Relaxed structures from a DFT study of the etch step (*N)SiF3 + NH3(g) → *NH + SiF3(NH2)(g) (NH3 breaking the last Si-N back bond; once the site has reacted with 2 HF) on β-Si3N4(0001) with 6.0 NH2 and 6.0 NH per nm²

They can include metastable forms and reference structures, such as a clean host or a free molecule. Learned potentials proposed many of the starting structures, and made any amorphous part.

A slab (F3H45N68Si45), relaxed in r2SCAN+rVV10 with the first 60 atoms held:
161
Lattice="13.1581 0 0 -6.5791 11.3953 0 0 0 27.5" pbc="T T F"
H 10.91 0.98 6
H 6.86 1.36 6
H 1.97 1.46 6
H 4.33 4.77 6
H 0.28 5.16 6
H 8.55 5.26 6
H -2.25 8.57 6
H 6.86 8.96 6
H 1.97 9.06 6
H 4.55 1.87 6.36
H -0.66 2.73 6.36
H 9.27 3 6.36
H -2.03 5.66 6.36
H 5.92 6.52 6.36
H 2.69 6.8 6.36
H 4.55 9.46 6.36
H -0.66 10.32 6.36
H -3.89 10.6 6.36
N 8.77 0 7.2
Si 10.49 0.21 7.2
Si 7.73 1.38 7.2
Si 1.52 2.21 7.2
N -0.2 2.39 7.2
N 4.61 2.43 7.2
N 8.75 2.78 7.2
N 2.19 3.8 7.2
Si 3.91 4.01 7.2
Si 1.15 5.18 7.2
Si 8.1 6.01 7.2
N -1.97 6.22 7.2
N 6.38 6.19 7.2
N 2.17 6.58 7.2
N 8.768 7.6 7.2
Si -2.67 7.81 7.2
Si 7.73 8.98 7.2
Si 1.52 9.8 7.2
N -0.2 9.99 7.2
N 4.61 10.02 7.2
N -4.41 10.38 7.2
N 4.39 0 8.65
N 10.98 1.02 8.65
N 1.97 1.37 8.65
N 6.78 1.41 8.65
Si 5.06 1.59 8.65
Si -1.15 2.42 8.65
Si 9.25 3.59 8.65
N -2.19 3.8 8.65
N 4.41 4.82 8.65
N 0.2 5.2 8.65
N 8.55 5.17 8.65
Si -1.52 5.39 8.65
Si 5.43 6.22 8.65
Si 2.67 7.38 8.65
N 4.39 7.6 8.65
N -2.17 8.62 8.65
N 1.97 8.97 8.65
N 6.78 9 8.65
Si 5.06 9.19 8.65
Si -1.15 10.02 8.65
Si -3.91 11.18 8.65
N 8.768 0.003 10.128
Si 10.487 0.2 10.1
Si 7.738 1.395 10.102
Si 1.5 2.212 10.096
N -0.223 2.401 10.092
N 4.631 2.422 10.092
N 8.759 2.798 10.098
Si 3.918 4 10.117
Si 1.157 5.188 10.121
Si 8.086 6.004 10.102
N -1.938 6.216 10.102
N 6.359 6.181 10.095
N 2.177 6.591 10.097
N -4.382 7.59 10.131
Si -2.659 7.797 10.105
Si 7.743 8.981 10.103
Si 1.508 9.809 10.1
N -0.215 9.985 10.095
N 4.62 10.015 10.094
N -4.382 10.368 10.093
N 2.195 3.802 10.18
N 2.004 1.333 11.454
Si 5.074 1.577 11.542
Si -1.174 2.409 11.547
Si 2.681 7.415 11.543
N 10.978 1.004 11.551
N 6.795 1.423 11.556
Si 9.247 3.607 11.558
N -2.191 3.805 11.648
N 4.4 4.805 11.588
N 0.238 5.21 11.607
N 8.538 5.182 11.557
Si -1.496 5.384 11.567
Si 5.418 6.218 11.556
N 4.396 7.611 11.637
N -2.161 8.599 11.56
N 1.96 8.98 11.553
N 6.808 9.034 11.561
Si 5.089 9.199 11.556
Si -1.147 9.996 11.561
Si -3.891 11.177 11.553
N -2.172 11.38 11.659
H 2.165 1.949 12.243
N -0.196 2.437 12.925
N 4.519 2.446 12.901
N 8.751 2.731 12.94
N -2.052 6.244 12.936
N 6.446 6.266 12.91
N 2.222 6.522 12.921
N -0.144 9.999 12.943
N 4.575 10.065 12.936
Si 10.474 0.235 13.023
Si 7.72 1.368 13.019
Si 8.129 6.04 13.008
Si -2.677 7.839 13.027
Si 7.728 8.998 13.036
Si 1.55 9.806 13.021
N -4.423 10.382 12.973
Si 3.985 4.05 13.094
Si 1.153 5.202 13.088
N 8.768 0.005 13.181
H 0.34 1.62 13.173
N -4.379 7.63 13.185
H 9.505 2.685 13.625
N 2.277 3.926 13.584
H -2.533 5.616 13.583
H 2.979 6.524 13.6
H 6.097 6.928 13.602
H 4.192 9.431 13.636
H -0.501 10.661 13.631
H 4.279 1.819 13.658
H -0.567 2.921 13.728
H -3.705 10.378 13.695
H -0.71 5.826 14.335
N 6.714 1.31 14.425
N 8.674 5.199 14.415
N -2.217 8.721 14.437
N 6.722 8.896 14.44
N 2.118 8.973 14.425
N 10.868 1.109 14.464
H 8.381 4.241 14.54
N 4.624 4.866 14.457
H 5.602 5.099 14.514
N 0.129 5.273 14.473
H 6.108 2.095 14.619
H 1.78 8.034 14.577
H -1.235 8.896 14.587
H 6.09 9.667 14.601
H 11.823 1.284 14.732
Si 2.035 3.228 15.095
H 10.329 0.814 15.266
H 7.19 1.015 15.267
H 4.145 4.915 15.34
H 0.582 5.549 15.335
H 8.632 5.721 15.279
H -2.673 8.421 15.287
H 7.235 8.677 15.283
H 2.081 9.515 15.277
F 3.153 2.138 15.393
F 0.707 2.45 15.453
F 2.204 4.27 16.29

A slab (F3H48N69Si45), relaxed in r2SCAN+rVV10 with the first 60 atoms held:
165
Lattice="13.1581 0 0 -6.5791 11.3953 0 0 0 27.5" pbc="T T F"
H 10.91 0.98 6
H 6.86 1.36 6
H 1.97 1.46 6
H 4.33 4.77 6
H 0.28 5.16 6
H 8.55 5.26 6
H -2.25 8.57 6
H 6.86 8.96 6
H 1.97 9.06 6
H 4.55 1.87 6.36
H -0.66 2.73 6.36
H 9.27 3 6.36
H -2.03 5.66 6.36
H 5.92 6.52 6.36
H 2.69 6.8 6.36
H 4.55 9.46 6.36
H -0.66 10.32 6.36
H -3.89 10.6 6.36
N 8.77 0 7.2
Si 10.49 0.21 7.2
Si 7.73 1.38 7.2
Si 1.52 2.21 7.2
N -0.2 2.39 7.2
N 4.61 2.43 7.2
N 8.75 2.78 7.2
N 2.19 3.8 7.2
Si 3.91 4.01 7.2
Si 1.15 5.18 7.2
Si 8.1 6.01 7.2
N -1.97 6.22 7.2
N 6.38 6.19 7.2
N 2.17 6.58 7.2
N 8.768 7.6 7.2
Si -2.67 7.81 7.2
Si 7.73 8.98 7.2
Si 1.52 9.8 7.2
N -0.2 9.99 7.2
N 4.61 10.02 7.2
N -4.41 10.38 7.2
N 4.39 0 8.65
N 10.98 1.02 8.65
N 1.97 1.37 8.65
N 6.78 1.41 8.65
Si 5.06 1.59 8.65
Si -1.15 2.42 8.65
Si 9.25 3.59 8.65
N -2.19 3.8 8.65
N 4.41 4.82 8.65
N 0.2 5.2 8.65
N 8.55 5.17 8.65
Si -1.52 5.39 8.65
Si 5.43 6.22 8.65
Si 2.67 7.38 8.65
N 4.39 7.6 8.65
N -2.17 8.62 8.65
N 1.97 8.97 8.65
N 6.78 9 8.65
Si 5.06 9.19 8.65
Si -1.15 10.02 8.65
Si -3.91 11.18 8.65
N 8.769 0.006 10.125
Si 10.488 0.198 10.102
Si 7.737 1.397 10.103
Si 1.511 2.215 10.094
N -0.216 2.397 10.095
N 4.637 2.419 10.098
N 8.759 2.798 10.099
Si 3.93 3.999 10.122
Si 1.167 5.186 10.09
Si 8.085 6.006 10.101
N -1.951 6.213 10.097
N 6.356 6.18 10.098
N 2.177 6.596 10.102
N -4.384 7.592 10.119
Si -2.664 7.8 10.107
Si 7.74 8.979 10.103
Si 1.507 9.813 10.099
N -0.215 9.986 10.095
N 4.619 10.01 10.099
N -4.39 10.374 10.1
N 2.205 3.805 10.165
N 2.027 1.355 11.462
Si -1.169 2.405 11.545
N 0.224 5.187 11.541
N 10.975 1.003 11.556
N 6.796 1.427 11.561
Si 5.073 1.57 11.553
Si 9.245 3.609 11.559
N 4.405 4.797 11.597
N 8.55 5.186 11.551
Si -1.505 5.382 11.555
Si 5.42 6.21 11.566
Si 2.664 7.424 11.556
N -2.16 8.591 11.56
N 1.967 8.996 11.554
N 6.807 9.013 11.56
Si 5.091 9.186 11.56
Si -1.15 9.986 11.562
Si -3.891 11.18 11.559
N -2.191 3.797 11.657
N 4.384 7.598 11.66
N -2.172 11.375 11.658
H 2.264 1.987 12.221
N -0.194 2.438 12.946
N 4.517 2.421 12.926
N 8.742 2.738 12.944
N -1.973 6.243 12.947
N 6.462 6.256 12.912
N -0.135 10.005 12.936
N 4.587 10.06 12.942
Si 10.481 0.223 13.024
Si 7.72 1.369 13.02
H 0.467 1.676 13.035
Si 1.175 5.158 12.96
Si 8.15 6.044 13.006
N 2.121 6.577 12.951
Si 7.742 8.986 13.033
Si 1.554 9.815 13.027
N -4.446 10.391 12.97
Si 3.98 4.033 13.107
N -4.355 7.63 13.148
Si -2.644 7.818 13.052
N 8.775 0.016 13.185
N 2.28 3.947 13.488
H 4.173 1.8 13.65
H -2.407 5.636 13.64
H 2.895 6.505 13.613
H 6.11 6.906 13.614
H 4.206 9.428 13.645
H 9.471 2.751 13.652
H -0.513 10.622 13.651
H -0.776 2.469 13.771
H -3.933 10.643 13.815
N 6.719 1.324 14.443
H -0.651 4.518 14.383
N 4.606 4.906 14.446
N 8.712 5.221 14.419
N 6.755 8.871 14.446
N 2.133 9.012 14.44
N 10.915 1.067 14.485
N 0.261 4.944 14.491
H 5.592 5.113 14.476
N -2.118 8.483 14.537
H 6.114 2.124 14.579
H 8.342 4.306 14.625
H 1.844 8.066 14.63
H -1.119 8.646 14.567
H 6.117 9.63 14.633
H 11.856 0.982 14.846
H -2.578 9.331 14.856
H 0.132 5.784 15.045
Si 1.71 3.677 15.103
H 10.266 0.881 15.238
H 8.77 5.799 15.246
H 7.251 1.147 15.286
H 7.268 8.617 15.28
H 2.151 9.572 15.28
H 4.762 0.195 15.412
H 4.233 4.692 15.359
F 2.93 2.643 15.537
F 0.566 2.661 15.612
N -2.755 11.283 15.663
H 3.295 0.737 15.842
F 2.084 4.763 16.237
H -2.672 10.801 16.551

A slab (F3H48N69Si45), relaxed in r2SCAN+rVV10 with the first 60 atoms held:
165
Lattice="13.1581 0 0 -6.5791 11.3953 0 0 0 27.5" pbc="T T F"
H 10.91 0.98 6
H 6.86 1.36 6
H 1.97 1.46 6
H 4.33 4.77 6
H 0.28 5.16 6
H 8.55 5.26 6
H -2.25 8.57 6
H 6.86 8.96 6
H 1.97 9.06 6
H 4.55 1.87 6.36
H -0.66 2.73 6.36
H 9.27 3 6.36
H -2.03 5.66 6.36
H 5.92 6.52 6.36
H 2.69 6.8 6.36
H 4.55 9.46 6.36
H -0.66 10.32 6.36
H -3.89 10.6 6.36
N 8.77 0 7.2
Si 10.49 0.21 7.2
Si 7.73 1.38 7.2
Si 1.52 2.21 7.2
N -0.2 2.39 7.2
N 4.61 2.43 7.2
N 8.75 2.78 7.2
N 2.19 3.8 7.2
Si 3.91 4.01 7.2
Si 1.15 5.18 7.2
Si 8.1 6.01 7.2
N -1.97 6.22 7.2
N 6.38 6.19 7.2
N 2.17 6.58 7.2
N 8.768 7.6 7.2
Si -2.67 7.81 7.2
Si 7.73 8.98 7.2
Si 1.52 9.8 7.2
N -0.2 9.99 7.2
N 4.61 10.02 7.2
N -4.41 10.38 7.2
N 4.39 0 8.65
N 10.98 1.02 8.65
N 1.97 1.37 8.65
N 6.78 1.41 8.65
Si 5.06 1.59 8.65
Si -1.15 2.42 8.65
Si 9.25 3.59 8.65
N -2.19 3.8 8.65
N 4.41 4.82 8.65
N 0.2 5.2 8.65
N 8.55 5.17 8.65
Si -1.52 5.39 8.65
Si 5.43 6.22 8.65
Si 2.67 7.38 8.65
N 4.39 7.6 8.65
N -2.17 8.62 8.65
N 1.97 8.97 8.65
N 6.78 9 8.65
Si 5.06 9.19 8.65
Si -1.15 10.02 8.65
Si -3.91 11.18 8.65
N 8.77 0.007 10.127
Si 10.491 0.203 10.103
Si 7.74 1.399 10.101
Si 1.497 2.212 10.095
N -0.225 2.399 10.095
N 4.631 2.423 10.087
N 8.761 2.801 10.1
Si 3.915 4 10.115
Si 1.156 5.188 10.124
Si 8.085 6.002 10.104
N -1.936 6.214 10.104
N 6.359 6.183 10.098
N 2.177 6.593 10.1
N -4.382 7.589 10.131
Si -2.66 7.793 10.104
Si 7.741 8.979 10.103
Si 1.51 9.813 10.096
N -0.213 9.982 10.091
N 4.619 10.015 10.096
N -4.388 10.367 10.089
N 2.194 3.801 10.177
N 2.004 1.333 11.453
Si 5.073 1.566 11.527
Si 2.68 7.42 11.543
Si -1.154 9.993 11.549
Si -3.891 11.176 11.544
N 10.982 1.003 11.556
N 6.795 1.424 11.553
Si -1.168 2.41 11.561
Si 9.25 3.612 11.562
N 4.395 4.804 11.585
N 0.247 5.213 11.615
N 8.535 5.185 11.562
Si -1.488 5.385 11.571
Si 5.413 6.214 11.557
N 4.395 7.611 11.638
N -2.164 8.595 11.557
N 1.962 8.989 11.553
N 6.806 9.035 11.565
Si 5.086 9.197 11.557
N -2.174 11.374 11.635
N -2.187 3.806 11.653
H 2.219 1.953 12.226
N -0.209 2.427 12.946
N 4.5 2.414 12.881
N 8.751 2.734 12.942
N -2.055 6.248 12.934
N 6.436 6.257 12.913
N 2.212 6.555 12.931
N -0.158 10.014 12.932
N 4.566 10.063 12.939
Si 10.472 0.24 13.029
Si 7.715 1.374 13.02
Si 8.12 6.038 13.016
Si -2.683 7.838 13.025
Si 7.734 9 13.033
Si 1.532 9.821 13.008
N -4.407 10.374 12.962
Si 4.01 4.025 13.094
Si 1.165 5.216 13.103
N 8.765 0.008 13.182
H 0.437 1.692 13.171
N -4.386 7.628 13.191
H 4.267 1.795 13.646
H 9.507 2.675 13.624
N 2.307 3.964 13.606
H -2.518 5.616 13.59
H -0.509 10.688 13.611
H -0.434 3.035 13.716
H 2.906 6.644 13.668
H 6.031 6.788 13.677
H 4.222 9.432 13.657
H -3.687 10.371 13.681
H -0.69 5.898 14.338
N 6.708 1.308 14.424
N 8.664 5.2 14.424
N -2.221 8.723 14.433
N 10.862 1.114 14.464
H 8.396 4.234 14.542
N 4.741 4.569 14.539
H 5.754 4.573 14.513
N 0.114 5.296 14.46
N 2.003 8.983 14.462
N 6.76 8.988 14.477
H 6.068 2.065 14.616
H 1.543 8.086 14.575
H -1.241 8.923 14.565
H 6.187 9.819 14.573
H 11.809 1.387 14.673
H 4.449 5.461 14.948
Si 2.174 3.301 15.154
H 10.377 0.797 15.292
H 7.195 1.042 15.269
H 8.611 5.716 15.29
H -2.653 8.406 15.29
H 7.363 8.918 15.291
H 1.812 9.561 15.274
F 3.217 2.141 15.442
H 0.535 5.435 15.369
H 3.588 8.01 15.422
F 0.803 2.57 15.483
H 5.204 7.811 15.481
N 4.318 7.346 15.675
F 2.3 4.356 16.332
H 4.258 7.177 16.672

A slab (F3H48N69Si45), relaxed in r2SCAN+rVV10 with the first 60 atoms held:
165
Lattice="13.1581 0 0 -6.5791 11.3953 0 0 0 27.5" pbc="T T F"
H 10.91 0.98 6
H 6.86 1.36 6
H 1.97 1.46 6
H 4.33 4.77 6
H 0.28 5.16 6
H 8.55 5.26 6
H -2.25 8.57 6
H 6.86 8.96 6
H 1.97 9.06 6
H 4.55 1.87 6.36
H -0.66 2.73 6.36
H 9.27 3 6.36
H -2.03 5.66 6.36
H 5.92 6.52 6.36
H 2.69 6.8 6.36
H 4.55 9.46 6.36
H -0.66 10.32 6.36
H -3.89 10.6 6.36
N 8.77 0 7.2
Si 10.49 0.21 7.2
Si 7.73 1.38 7.2
Si 1.52 2.21 7.2
N -0.2 2.39 7.2
N 4.61 2.43 7.2
N 8.75 2.78 7.2
N 2.19 3.8 7.2
Si 3.91 4.01 7.2
Si 1.15 5.18 7.2
Si 8.1 6.01 7.2
N -1.97 6.22 7.2
N 6.38 6.19 7.2
N 2.17 6.58 7.2
N 8.768 7.6 7.2
Si -2.67 7.81 7.2
Si 7.73 8.98 7.2
Si 1.52 9.8 7.2
N -0.2 9.99 7.2
N 4.61 10.02 7.2
N -4.41 10.38 7.2
N 4.39 0 8.65
N 10.98 1.02 8.65
N 1.97 1.37 8.65
N 6.78 1.41 8.65
Si 5.06 1.59 8.65
Si -1.15 2.42 8.65
Si 9.25 3.59 8.65
N -2.19 3.8 8.65
N 4.41 4.82 8.65
N 0.2 5.2 8.65
N 8.55 5.17 8.65
Si -1.52 5.39 8.65
Si 5.43 6.22 8.65
Si 2.67 7.38 8.65
N 4.39 7.6 8.65
N -2.17 8.62 8.65
N 1.97 8.97 8.65
N 6.78 9 8.65
Si 5.06 9.19 8.65
Si -1.15 10.02 8.65
Si -3.91 11.18 8.65
N 8.768 0.005 10.134
Si 10.488 0.203 10.103
Si 7.735 1.397 10.104
Si 1.505 2.215 10.095
N -0.221 2.405 10.098
N 4.635 2.422 10.094
N 8.759 2.797 10.098
Si 3.922 3.999 10.119
Si 1.158 5.185 10.115
Si 8.084 6.002 10.103
N -1.939 6.214 10.101
N 6.358 6.182 10.095
N 2.177 6.59 10.095
N 8.776 7.587 10.131
Si -2.659 7.795 10.105
Si 7.741 8.978 10.101
Si 1.507 9.809 10.1
N -0.215 9.986 10.095
N 4.617 10.015 10.094
N -4.388 10.367 10.09
N 2.202 3.804 10.171
N 1.998 1.34 11.455
Si 5.066 1.57 11.545
Si 2.666 7.407 11.547
Si -3.902 11.18 11.548
N 10.983 1.004 11.559
N 6.791 1.428 11.56
Si -1.168 2.416 11.554
Si 9.246 3.606 11.559
N 4.412 4.8 11.598
N 0.244 5.194 11.59
N 8.526 5.176 11.56
Si -1.487 5.384 11.564
Si 5.416 6.222 11.553
N 4.384 7.605 11.64
N -2.166 8.601 11.555
N 1.958 8.979 11.554
N 6.8 9.016 11.554
Si 5.084 9.19 11.55
Si -1.154 9.996 11.558
N -2.181 11.377 11.65
N -2.195 3.806 11.651
H 2.154 1.938 12.259
N 4.489 2.407 12.917
N 8.753 2.723 12.941
N -2.053 6.259 12.918
N 6.442 6.295 12.912
N 2.189 6.515 12.922
N -0.148 10 12.94
N 4.573 10.053 12.935
N -4.439 10.364 12.944
Si 10.476 0.222 13.021
Si 7.717 1.362 13.022
N -0.217 2.487 12.969
Si 8.13 6.039 13.008
Si -2.685 7.849 13.025
Si 7.724 8.991 13.028
Si 1.544 9.805 13.02
Si 3.975 4.027 13.091
Si 1.165 5.149 13.081
N 8.771 0.003 13.186
H 0.406 1.716 13.17
N -4.384 7.626 13.188
H 4.076 1.753 13.573
H 9.497 2.705 13.635
N 2.29 3.908 13.584
H -2.471 5.634 13.607
H 2.921 6.552 13.626
H 6.125 7.007 13.572
H 4.188 9.418 13.632
H -0.501 10.665 13.628
H -3.83 10.507 13.742
H -0.796 2.676 13.775
H 5.632 5.188 14.238
H -0.5 6.18 14.27
N 6.707 1.288 14.418
N 8.657 5.187 14.418
N -2.214 8.708 14.441
N 6.721 8.895 14.436
N 2.103 8.967 14.43
N 10.907 1.066 14.481
F 2.021 1.488 14.472
H 5.991 1.987 14.546
H 8.327 4.238 14.532
N 4.72 4.801 14.468
N 0.168 5.442 14.481
H 1.73 8.041 14.59
H -1.237 8.903 14.593
H 6.09 9.667 14.596
H 11.868 1.052 14.792
H -0.378 4.653 14.807
Si 2.103 3.024 15.071
H 4.833 4.135 15.224
H 10.308 0.808 15.254
H 7.163 1.054 15.287
H 8.568 5.711 15.278
H -2.68 8.427 15.291
H 7.236 8.675 15.278
H 2.06 9.521 15.274
F 0.657 2.872 15.789
H 1.459 5.286 15.839
F 3.469 2.615 15.872
H 3.129 5.156 15.863
N 2.256 4.7 16.143
H 2.245 4.56 17.147

A slab (F3H48N69Si45), relaxed in r2SCAN+rVV10 with the first 60 atoms held:
165
Lattice="13.1581 0 0 -6.5791 11.3953 0 0 0 27.5" pbc="T T F"
H 10.91 0.98 6
H 6.86 1.36 6
H 1.97 1.46 6
H 4.33 4.77 6
H 0.28 5.16 6
H 8.55 5.26 6
H -2.25 8.57 6
H 6.86 8.96 6
H 1.97 9.06 6
H 4.55 1.87 6.36
H -0.66 2.73 6.36
H 9.27 3 6.36
H -2.03 5.66 6.36
H 5.92 6.52 6.36
H 2.69 6.8 6.36
H 4.55 9.46 6.36
H -0.66 10.32 6.36
H -3.89 10.6 6.36
N 8.77 0 7.2
Si 10.49 0.21 7.2
Si 7.73 1.38 7.2
Si 1.52 2.21 7.2
N -0.2 2.39 7.2
N 4.61 2.43 7.2
N 8.75 2.78 7.2
N 2.19 3.8 7.2
Si 3.91 4.01 7.2
Si 1.15 5.18 7.2
Si 8.1 6.01 7.2
N -1.97 6.22 7.2
N 6.38 6.19 7.2
N 2.17 6.58 7.2
N 8.768 7.6 7.2
Si -2.67 7.81 7.2
Si 7.73 8.98 7.2
Si 1.52 9.8 7.2
N -0.2 9.99 7.2
N 4.61 10.02 7.2
N -4.41 10.38 7.2
N 4.39 0 8.65
N 10.98 1.02 8.65
N 1.97 1.37 8.65
N 6.78 1.41 8.65
Si 5.06 1.59 8.65
Si -1.15 2.42 8.65
Si 9.25 3.59 8.65
N -2.19 3.8 8.65
N 4.41 4.82 8.65
N 0.2 5.2 8.65
N 8.55 5.17 8.65
Si -1.52 5.39 8.65
Si 5.43 6.22 8.65
Si 2.67 7.38 8.65
N 4.39 7.6 8.65
N -2.17 8.62 8.65
N 1.97 8.97 8.65
N 6.78 9 8.65
Si 5.06 9.19 8.65
Si -1.15 10.02 8.65
Si -3.91 11.18 8.65
N 8.77 0.011 10.126
Si 10.49 0.202 10.106
Si 7.735 1.401 10.106
Si 1.51 2.209 10.089
N -0.215 2.404 10.087
N 4.639 2.421 10.097
N 8.763 2.8 10.1
Si 3.928 3.998 10.12
Si 1.168 5.181 10.094
Si 8.085 6.001 10.105
N -1.944 6.216 10.101
N 6.355 6.178 10.101
N 2.173 6.596 10.109
N 8.773 7.588 10.127
Si -2.664 7.8 10.105
Si 7.737 8.976 10.103
Si 1.511 9.818 10.098
N -0.211 9.985 10.093
N 4.619 10.012 10.099
N -4.385 10.361 10.088
N 2.204 3.8 10.167
N 2.057 1.335 11.43
Si -1.162 2.395 11.548
Si -3.88 11.163 11.543
N 10.976 1.008 11.559
N 6.791 1.428 11.561
Si 5.07 1.569 11.554
Si 9.255 3.603 11.565
N 4.39 4.804 11.595
N 0.228 5.167 11.561
N 8.558 5.183 11.555
Si -1.506 5.386 11.562
Si 5.415 6.212 11.568
Si 2.664 7.435 11.558
N -2.159 8.596 11.557
N 1.965 9 11.554
N 6.803 9.021 11.562
Si 5.083 9.199 11.569
Si -1.139 9.988 11.562
N -2.176 3.799 11.66
N 4.383 7.605 11.664
N -2.165 11.368 11.658
H 2.311 1.933 12.208
N -0.181 2.239 12.943
N 4.488 2.422 12.919
N 8.745 2.737 12.943
H 0.678 2.774 12.911
N 6.46 6.259 12.912
N -0.142 9.985 12.948
N 4.578 10.08 12.946
Si 10.466 0.251 13.039
H 0.144 1.28 13.042
Si 7.714 1.374 13.027
Si 1.164 5.218 12.991
Si 8.148 6.033 13.011
N -1.97 6.263 12.954
N 2.116 6.613 12.974
Si -2.653 7.838 13.035
Si 7.737 8.983 13.032
Si 1.552 9.815 13.033
N -4.432 10.378 12.958
Si 3.953 4.031 13.097
N 8.764 0.013 13.18
N -4.358 7.621 13.174
N 2.235 3.951 13.482
H 9.502 2.668 13.626
H -2.4 5.649 13.645
H 2.887 6.547 13.641
H 6.112 6.915 13.61
H -0.506 10.641 13.637
H 4.195 1.807 13.67
H 4.211 9.447 13.655
H -3.735 10.404 13.699
H -0.607 4.305 14.29
N 10.861 1.175 14.435
N 6.706 1.305 14.426
N 4.569 4.922 14.429
H 5.556 5.127 14.432
N 8.707 5.202 14.418
N -2.224 8.73 14.445
N 6.739 8.879 14.437
N 0.208 4.889 14.47
N 2.136 9.027 14.454
H 11.773 1.59 14.573
H 6.074 2.07 14.611
H 8.403 4.249 14.559
H -1.249 8.908 14.631
H 6.124 9.659 14.619
H 1.822 8.099 14.685
H -0.091 5.678 15.032
Si 1.721 3.695 15.137
H 10.434 0.883 15.301
H 7.18 1.023 15.272
H 4.241 4.66 15.347
H 8.663 5.736 15.275
H -2.722 8.471 15.284
H 7.241 8.625 15.277
H 2.176 9.616 15.274
F 2.965 2.706 15.55
F 0.6 2.683 15.681
F 2.069 4.837 16.219
H 0.726 2.645 18.005
H 1.673 3.84 18.533
N 0.914 3.229 18.813
H 1.288 2.616 19.527

A slab (H46N68Si44), relaxed in r2SCAN+rVV10 with the first 60 atoms held:
158
Lattice="13.1581 0 0 -6.5791 11.3953 0 0 0 27.5" pbc="T T F"
H 10.91 0.98 6
H 6.86 1.36 6
H 1.97 1.46 6
H 4.33 4.77 6
H 0.28 5.16 6
H 8.55 5.26 6
H -2.25 8.57 6
H 6.86 8.96 6
H 1.97 9.06 6
H 4.55 1.87 6.36
H -0.66 2.73 6.36
H 9.27 3 6.36
H -2.03 5.66 6.36
H 5.92 6.52 6.36
H 2.69 6.8 6.36
H 4.55 9.46 6.36
H -0.66 10.32 6.36
H -3.89 10.6 6.36
N 8.77 0 7.2
Si 10.49 0.21 7.2
Si 7.73 1.38 7.2
Si 1.52 2.21 7.2
N -0.2 2.39 7.2
N 4.61 2.43 7.2
N 8.75 2.78 7.2
N 2.19 3.8 7.2
Si 3.91 4.01 7.2
Si 1.15 5.18 7.2
Si 8.1 6.01 7.2
N -1.97 6.22 7.2
N 6.38 6.19 7.2
N 2.17 6.58 7.2
N 8.768 7.6 7.2
Si -2.67 7.81 7.2
Si 7.73 8.98 7.2
Si 1.52 9.8 7.2
N -0.2 9.99 7.2
N 4.61 10.02 7.2
N -4.41 10.38 7.2
N 4.39 0 8.65
N 10.98 1.02 8.65
N 1.97 1.37 8.65
N 6.78 1.41 8.65
Si 5.06 1.59 8.65
Si -1.15 2.42 8.65
Si 9.25 3.59 8.65
N -2.19 3.8 8.65
N 4.41 4.82 8.65
N 0.2 5.2 8.65
N 8.55 5.17 8.65
Si -1.52 5.39 8.65
Si 5.43 6.22 8.65
Si 2.67 7.38 8.65
N 4.39 7.6 8.65
N -2.17 8.62 8.65
N 1.97 8.97 8.65
N 6.78 9 8.65
Si 5.06 9.19 8.65
Si -1.15 10.02 8.65
Si -3.91 11.18 8.65
N 8.771 0.009 10.127
Si 10.49 0.203 10.105
Si 7.738 1.398 10.102
Si 1.506 2.212 10.087
N -0.221 2.399 10.096
N 4.636 2.422 10.096
N 8.763 2.799 10.1
Si 3.917 3.998 10.108
Si 1.158 5.184 10.113
Si 8.085 6 10.105
N -1.947 6.213 10.102
N 6.358 6.182 10.101
N 2.176 6.593 10.1
N 8.773 7.588 10.13
Si -2.664 7.795 10.103
Si 7.738 8.977 10.103
Si 1.51 9.815 10.098
N -0.214 9.984 10.095
N 4.618 10.014 10.097
N -4.385 10.364 10.091
N 2.196 3.801 10.152
N 2.051 1.339 11.432
Si 5.074 1.574 11.548
Si 2.671 7.423 11.546
N 1.964 8.991 11.549
Si -3.883 11.17 11.545
N 10.976 1.003 11.565
N 6.794 1.418 11.556
Si -1.165 2.396 11.565
Si 9.256 3.604 11.564
N 4.391 4.807 11.574
N 0.232 5.194 11.588
N 8.543 5.178 11.56
Si -1.493 5.385 11.568
Si 5.414 6.211 11.563
N 4.39 7.605 11.65
N -2.173 8.601 11.556
N 6.799 9.026 11.561
Si 5.079 9.196 11.562
Si -1.147 9.989 11.561
N -2.177 3.798 11.663
N -2.167 11.375 11.667
H 2.284 1.963 12.199
N 4.536 2.447 12.922
N 8.747 2.729 12.942
N 6.431 6.224 12.933
N -2.026 6.26 12.936
N 2.155 6.593 12.945
N -0.151 9.979 12.948
N 4.564 10.064 12.944
Si 10.456 0.235 13.033
H 0.22 1.289 12.967
Si 7.719 1.365 13.018
N -0.186 2.224 12.974
H 0.626 2.831 12.952
Si 8.125 6.026 13.016
Si -2.685 7.836 13.023
Si 7.722 8.989 13.032
Si 1.543 9.797 13.025
N -4.432 10.378 12.964
Si 3.932 4.041 13.056
Si 1.141 5.24 13.079
N -4.389 7.621 13.181
N 2.176 11.391 13.18
N 2.217 3.896 13.315
H 9.504 2.657 13.624
H -2.442 5.631 13.623
H 2.896 6.588 13.642
H 6.082 6.884 13.626
H 4.182 9.426 13.64
H -0.51 10.636 13.639
H 4.31 1.818 13.684
H -3.711 10.365 13.683
H 2.035 3.398 14.181
N 10.855 1.159 14.43
N 6.717 1.315 14.434
N 8.688 5.196 14.425
N -2.242 8.725 14.439
N 6.718 8.894 14.438
H 11.759 1.611 14.484
H 8.396 4.237 14.548
N 4.454 4.862 14.469
N 0.235 5.273 14.54
H -0.507 5.962 14.535
N 2.111 8.995 14.45
H 6.157 2.135 14.623
H 5.42 5.08 14.644
H -1.258 8.889 14.597
H 6.086 9.666 14.597
H 1.756 8.073 14.654
H -0.175 4.385 14.807
H 10.507 0.825 15.315
H 7.227 1.043 15.264
H 3.879 4.853 15.295
H 8.618 5.722 15.285
H -2.698 8.405 15.282
H 7.231 8.674 15.281
H 2.094 9.58 15.275
